Relaxed surfaces of La3MoO6 (R-3)

Miller indices refer to the conventional cell with roughly a = 10.1 Å, c = 11.4 Å. A slab's termination, or an adsorbate's site, needn't be the most stable one. Unless it was free, the lattice is the bulk crystal's, which may come from another functional.

A (0001) slab (36 La, 12 Mo and 72 O atoms), relaxed in r2SCAN+rVV10+U:
120
Lattice="10.1069 0 0 0 17.5056 0 0 0 26.7123" pbc="T T F"
Mo 5.144 14.761 7.769
O 1.149 1.481 8.844
O 6.791 14.326 8.771
O 0.766 15.746 8.835
O 4.315 16.211 8.829
O 8.203 0.149 8.853
O 5.688 7.086 8.904
O 3.31 9.134 8.917
O 6.205 10.283 8.888
O 8.896 4.282 9.076
La 7.648 2.391 9.243
O 1.989 5.599 9.209
O 9.312 7.664 9.227
O 3.96 13.144 9.162
La 9.241 14.246 9.201
La 3.239 0.895 9.4
La 8.357 9.692 9.53
La 4.191 5.378 9.692
La 2.657 11.195 9.715
Mo 5.053 8.737 9.777
Mo 10.09 17.493 9.808
La 0.873 3.631 9.853
La 7.735 6.123 9.886
La 1.457 7.734 9.852
O 0.601 10.132 10.126
La 5.999 12.283 10.059
O 1.035 13.099 10.138
La 2.572 14.913 10.069
La 6.595 16.572 10.063
O 5.662 1.213 10.204
O 3.34 3.084 10.2
O 6.192 4.132 10.166
O 8.401 12.119 10.163
O 9.301 1.804 10.763
O 8.855 15.854 10.803
O 3.818 7.352 10.882
O 6.832 8.503 10.877
O 1.959 17.196 10.894
O 4.504 10.453 10.994
Mo 5.071 2.838 11.425
Mo 10.088 11.751 11.363
O 0.672 4.072 12.217
O 8.166 6.119 12.249
O 1.155 7.368 12.215
O 6.274 16.055 12.343
O 1.873 11.408 12.433
O 5.757 12.776 12.374
O 3.188 14.872 12.363
O 4.371 4.639 12.465
O 8.932 10.283 12.467
O 3.966 1.495 12.71
O 6.763 2.649 12.736
O 9.509 13.307 12.718
La 9.178 2.357 12.98
La 3.426 6.853 13.07
La 7.484 8.353 13.059
La 8.573 15.538 13.112
La 4.213 11.054 13.241
La 2.504 17.114 13.185
Mo 10.078 5.847 13.279
Mo 5.083 14.576 13.434
La 2.55 3.309 13.528
La 0.841 9.369 13.472
La 6.587 4.886 13.6
La 1.627 13.57 13.642
La 5.983 0.56 13.732
La 7.677 12.07 13.654
O 8.397 0.268 13.977
O 1.088 1.423 14.003
O 5.651 7.116 13.994
O 6.229 10.14 14.246
O 0.683 15.784 14.248
O 1.866 5.551 14.349
O 9.404 7.647 14.339
O 3.181 9.015 14.279
O 8.886 4.368 14.37
O 3.899 13.055 14.498
O 6.995 14.304 14.464
O 4.382 16.351 14.495
Mo 10.09 0.08 15.287
Mo 5.073 8.673 15.349
O 0.549 9.97 15.718
O 3.094 3.227 15.819
O 8.329 11.92 15.836
O 1.236 13.071 15.83
O 5.859 1.114 15.95
O 6.305 4.57 15.91
O 9.498 1.705 16.509
O 6.76 8.305 16.55
O 8.969 16.29 16.546
O 1.714 17.339 16.512
La 8.566 3.851 16.649
La 2.482 5.511 16.643
O 4.018 7.325 16.575
O 4.453 10.292 16.585
La 9.161 8.141 16.654
La 7.426 14.3 16.827
Mo 5.07 2.931 16.905
Mo 0.001 11.686 16.935
La 3.597 12.69 16.86
La 4.181 16.792 16.859
La 2.396 9.229 16.996
La 0.863 15.045 17.02
La 6.803 10.732 17.182
La 1.815 2.022 17.312
La 7.513 0.526 17.468
La 5.919 6.177 17.511
O 1.094 7.279 17.55
O 5.848 12.76 17.486
O 3.065 14.825 17.504
O 6.265 16.141 17.636
O 8.955 10.141 17.825
O 1.743 11.289 17.796
O 9.473 13.337 17.809
O 3.904 1.436 17.869
O 6.957 2.768 17.86
O 0.739 4.212 17.884
O 4.288 4.677 17.878
O 8.369 6.097 17.942
Mo 10.017 5.662 18.943

A (0001) slab (60 La, 20 Mo and 120 O atoms), relaxed in r2SCAN+rVV10+U:
200
Lattice="10.1069 0 0 0 17.5056 0 0 0 34.0938" pbc="T T F"
Mo 5.17 14.769 7.708
O 6.813 14.323 8.714
O 1.142 1.499 8.828
O 0.774 15.73 8.809
O 4.327 16.208 8.767
O 8.22 0.185 8.856
O 3.313 9.052 8.87
O 6.237 10.271 8.907
O 5.708 7.104 8.958
O 3.975 13.153 9.042
O 8.921 4.298 9.177
La 9.262 14.208 9.171
La 3.258 0.915 9.267
La 7.674 2.409 9.329
O 1.975 5.619 9.315
O 9.318 7.679 9.358
La 2.647 11.186 9.41
La 4.19 5.409 9.717
La 8.366 9.706 9.66
Mo 5.051 8.752 9.803
Mo 0.007 17.489 9.781
La 0.903 3.627 9.936
La 7.742 6.128 9.96
La 1.465 7.757 9.987
La 6 12.302 10.02
La 2.592 14.894 10.036
La 6.598 16.575 10.008
O 0.666 10.169 10.13
O 1.075 13.066 10.111
O 5.648 1.208 10.192
O 3.362 3.077 10.155
O 6.183 4.152 10.184
O 8.421 12.126 10.185
O 8.848 15.825 10.744
O 9.352 1.778 10.817
O 4.38 10.571 10.844
O 2.035 17.208 10.789
O 3.835 7.37 10.943
O 6.773 8.555 10.976
Mo 5.058 2.839 11.418
Mo 0.025 11.753 11.41
O 0.703 4.069 12.31
O 8.182 6.117 12.322
O 1.168 7.385 12.347
O 5.783 12.794 12.335
O 3.167 14.847 12.338
O 6.245 16.072 12.295
O 4.363 4.613 12.497
O 8.987 10.272 12.534
O 1.775 11.451 12.643
O 3.981 1.531 12.747
O 6.78 2.642 12.709
O 9.495 13.281 12.783
La 9.199 2.363 13.034
La 8.539 15.504 13.035
La 3.431 6.836 13.141
La 7.525 8.333 13.141
La 4.154 11.116 13.112
La 2.52 17.129 13.068
Mo 10.093 5.846 13.376
Mo 5.068 14.576 13.386
La 2.581 3.304 13.643
La 6.575 4.852 13.645
La 5.994 0.576 13.704
La 0.887 9.39 13.67
La 7.658 12.019 13.701
La 1.577 13.634 13.743
O 8.372 0.235 13.968
O 1.111 1.405 14.005
O 0.661 15.86 13.984
O 5.691 7.084 14.086
O 3.263 9.053 14.09
O 6.159 10.153 14.069
O 8.863 4.359 14.415
O 6.969 14.274 14.426
O 4.383 16.362 14.442
O 1.875 5.524 14.456
O 9.435 7.647 14.466
O 3.869 13.098 14.485
Mo 10.105 17.502 15.181
Mo 5.049 8.765 15.251
O 3.173 3.218 15.946
O 6.236 4.393 15.946
O 5.762 1.111 15.987
O 0.671 9.914 15.973
O 8.222 11.959 15.99
O 1.216 13.169 16.019
O 9.435 1.634 16.388
O 3.95 7.362 16.422
O 6.81 8.509 16.426
O 9.013 16.119 16.398
O 1.755 17.246 16.386
O 4.408 10.404 16.455
La 8.523 3.864 16.687
La 2.497 5.446 16.736
La 7.535 14.216 16.711
La 4.141 16.914 16.716
La 9.194 8.192 16.752
La 3.488 12.625 16.781
Mo 5.053 2.906 17.026
Mo 0 11.682 17.068
La 1.565 1.963 17.313
La 5.967 6.396 17.342
La 7.625 0.372 17.383
La 2.557 9.142 17.357
La 6.637 10.724 17.407
La 0.912 15.18 17.378
O 0.646 4.184 17.638
O 8.35 6.079 17.668
O 1.104 7.226 17.671
O 5.725 12.954 17.706
O 3.298 14.848 17.708
O 6.147 15.975 17.695
O 3.838 1.419 18.074
O 6.938 2.629 18.104
O 4.382 4.674 18.12
O 8.924 10.195 18.147
O 1.88 11.37 18.147
O 9.398 13.477 18.107
Mo 0.005 5.823 18.843
Mo 5.055 14.591 18.912
O 1.185 1.49 19.609
O 5.726 6.941 19.628
O 3.179 9.064 19.638
O 8.191 0.314 19.667
O 6.298 10.23 19.679
O 0.67 15.731 19.651
O 9.002 4.435 20.025
O 1.791 5.535 20.004
O 9.47 7.504 20.008
O 3.943 13.183 20.089
O 6.789 14.353 20.126
O 4.393 16.233 20.109
La 3.477 0.954 20.351
La 7.502 2.569 20.393
La 4.166 5.198 20.424
La 8.586 9.736 20.449
La 9.166 14.012 20.39
La 2.473 11.284 20.451
Mo 10.093 0.012 20.708
Mo 5.068 8.742 20.717
La 0.9 3.472 20.983
La 7.636 6.255 20.953
La 1.622 7.752 20.953
La 2.534 14.965 21.026
La 5.962 12.225 21.06
La 6.622 16.589 21.059
O 5.665 1.307 21.311
O 1.072 13.057 21.347
O 8.38 11.946 21.385
O 3.279 3.137 21.45
O 6.174 4.316 21.56
O 0.69 9.975 21.596
O 3.885 7.203 21.747
O 9.377 1.794 21.759
O 6.978 8.471 21.772
O 4.351 10.519 21.784
O 8.915 16.022 21.798
O 1.886 17.247 21.755
Mo 5.028 2.834 22.684
Mo 10.102 11.749 22.676
O 8.388 6.033 23.118
O 0.674 4.016 23.25
O 1.219 7.218 23.151
O 5.808 12.81 23.277
O 3.018 14.886 23.305
O 6.312 16.269 23.35
O 6.739 2.462 23.908
O 8.977 10.436 23.91
O 1.691 11.511 23.939
O 9.513 13.381 23.901
O 3.978 1.522 23.983
O 4.388 4.419 23.964
La 9.16 2.285 24.074
La 3.589 6.831 24.107
La 7.418 8.461 24.134
La 8.563 15.518 24.086
La 2.461 17.2 24.057
La 4.15 10.961 24.158
Mo 0.002 5.836 24.291
Mo 5.047 14.605 24.313
La 6.794 4.882 24.434
La 0.864 9.179 24.377
La 2.407 3.402 24.685
O 5.843 6.909 24.735
O 3.079 8.969 24.778
La 7.486 12.179 24.765
La 1.795 13.673 24.827
La 5.898 0.38 24.923
O 6.239 10.29 24.917
O 1.078 1.435 25.052
O 9.452 7.484 25.136
O 8.924 4.317 25.187
O 1.741 5.535 25.224
O 6.94 14.403 25.238
O 3.912 13.089 25.265
O 0.726 15.885 25.326
O 4.279 16.364 25.285
O 8.347 0.265 25.38
Mo 9.99 17.324 26.386
